Relaxed structures: In0.5625Al0.4375P/AlAs on AlAs(110)

Each layer is strained to the substrate's lattice, and an alloy is one quasirandom cell.

Bulk In0.5625Al0.4375P, strained in its (110) plane (7 Al, 9 In and 16 P atoms), relaxed in r2SCAN+rVV10:
32
Lattice="8.0115 0 0 0 11.33 0 0 0 8.0752" pbc="T T T"
P 2.11 4.243 0.898
P 5.994 9.822 0.902
In 4.039 0.063 0.975
In 7.97 0.065 0.972
P 5.893 4.13 1.008
Al 4.038 5.607 0.978
In 7.974 5.61 0.97
P 2.008 9.939 1.012
P 7.906 1.533 3.028
In 2.056 2.866 3.044
Al 5.96 2.854 3.044
P 4.01 6.846 3.029
P 0.003 7.05 3.034
In 5.953 8.476 3.05
P 4.12 1.39 3.129
In 2.065 8.474 3.051
P 5.906 4.156 5.047
P 2.109 10.027 5.049
Al 4.037 0.048 5.081
In 7.974 0.059 5.083
Al 4.04 5.613 5.078
In 7.975 5.614 5.082
P 2.101 4.271 5.16
P 5.894 9.911 5.162
P 4.007 1.504 6.963
Al 2.051 2.867 7.049
Al 5.961 2.861 7.049
In 2.063 8.475 7.047
P 0 1.646 7.063
P 4.123 6.962 7.065
P 7.909 7.166 7.053
Al 5.959 8.472 7.051

A superlattice of the two layers (46 Al, 32 As, 18 In and 32 P atoms), relaxed in r2SCAN:
128
Lattice="8.0115 0 0 0 11.33 0 0 0 32.1735" pbc="T T T"
P 2.104 4.203 0.938
P 2.007 9.821 0.93
P 6.003 9.781 0.945
Al 4.02 5.574 1.05
In 7.988 5.588 0.989
In 4.023 11.318 0.999
In 7.993 11.318 0.996
P 5.9 4.122 1.059
P 7.912 1.475 3.039
In 2.067 8.425 3.034
P 4.119 1.326 3.15
In 2.059 2.806 3.069
Al 5.962 2.797 3.062
P 4.007 6.798 3.092
P 0.004 7.006 3.065
In 5.951 8.422 3.083
P 2.109 9.975 5.042
In 7.974 0.007 5.102
P 5.906 4.093 5.071
Al 4.039 5.551 5.12
In 7.975 5.556 5.108
Al 4.036 11.328 5.11
P 2.101 4.21 5.188
P 5.893 9.861 5.192
P 4.005 1.445 6.999
In 2.062 8.422 7.049
P 0 1.584 7.092
Al 2.049 2.81 7.079
Al 5.963 2.801 7.073
P 4.124 6.909 7.093
P 7.909 7.108 7.086
Al 5.962 8.419 7.078
P 2.109 4.187 9
P 5.993 9.764 9.006
In 4.036 0.006 9.092
In 7.971 0.007 9.082
P 5.894 4.075 9.1
Al 4.037 5.549 9.072
In 7.975 5.558 9.089
P 2.007 9.876 9.101
P 7.907 1.482 11.139
In 2.057 2.813 11.148
Al 5.962 2.801 11.132
P 4.009 6.782 11.119
In 2.064 8.413 11.145
In 5.955 8.412 11.149
P 0.005 6.981 11.174
P 4.123 1.337 11.25
P 5.907 4.089 13.135
P 2.108 9.984 13.129
Al 4.039 0.001 13.213
In 7.976 0.008 13.195
Al 4.038 5.552 13.164
In 7.975 5.557 13.24
P 5.902 9.863 13.244
P 2.102 4.199 13.277
P 4.007 1.41 15.15
Al 5.977 2.783 15.122
P 4.114 6.979 15.086
In 2.043 8.466 15.147
Al 5.974 8.459 15.146
P 0 1.523 15.237
Al 2.036 2.789 15.165
P 7.911 7.107 15.237
Al 4.021 0.079 17.116
Al 7.991 0.087 17.123
As 2.006 4.296 17.111
As 6.003 4.258 17.103
Al 4.023 5.697 17.081
Al 7.992 5.701 17.123
As 6.002 9.959 17.104
As 2.003 10.042 17.225
As 4.01 1.483 19.127
As 8.006 1.476 19.144
Al 2.001 2.895 19.128
Al 6.009 2.893 19.139
As 4.006 7.132 19.089
As 8.01 7.128 19.123
Al 6.01 8.554 19.119
Al 2.001 8.552 19.157
Al -0.001 0.051 21.136
Al 4.005 0.053 21.122
As 2.003 4.309 21.13
As 6.008 4.315 21.136
Al 0 5.724 21.131
Al 4.005 5.728 21.114
As 6.007 9.964 21.127
As 2.004 9.964 21.157
As 4.006 1.473 23.121
As 8.01 1.475 23.131
Al 2.004 2.889 23.131
Al 6.007 2.892 23.137
As 0 7.138 23.13
As 4.006 7.131 23.133
Al 6.006 8.55 23.134
Al 2.005 8.549 23.153
Al 4.007 0.057 25.12
Al 8.01 0.055 25.129
As 2.003 4.302 25.137
Al 4.007 5.719 25.145
Al 8.01 5.717 25.124
As 2.004 9.972 25.147
As 6.007 9.97 25.135
As 6.008 4.299 25.151
As 0 1.462 27.134
As 4.006 1.469 27.12
Al 2.002 2.882 27.139
As 8.01 7.145 27.111
Al 2.004 8.555 27.149
Al 6.008 8.557 27.143
Al 6.009 2.883 27.16
As 4.007 7.141 27.153
Al 0.001 0.048 29.136
Al 4.005 0.044 29.11
As 2.004 4.316 29.13
Al -0.001 5.719 29.097
As 6.008 4.313 29.164
Al 4.006 5.723 29.16
As 2.008 9.954 29.167
As 6.003 9.958 29.163
As -0.001 1.542 31.072
As 4.007 1.511 31.054
Al 2.02 2.912 31.14
As 8.01 7.148 31.064
Al 5.992 2.911 31.186
As 4.012 7.059 31.227
Al 2.024 8.51 31.162
Al 5.991 8.507 31.153
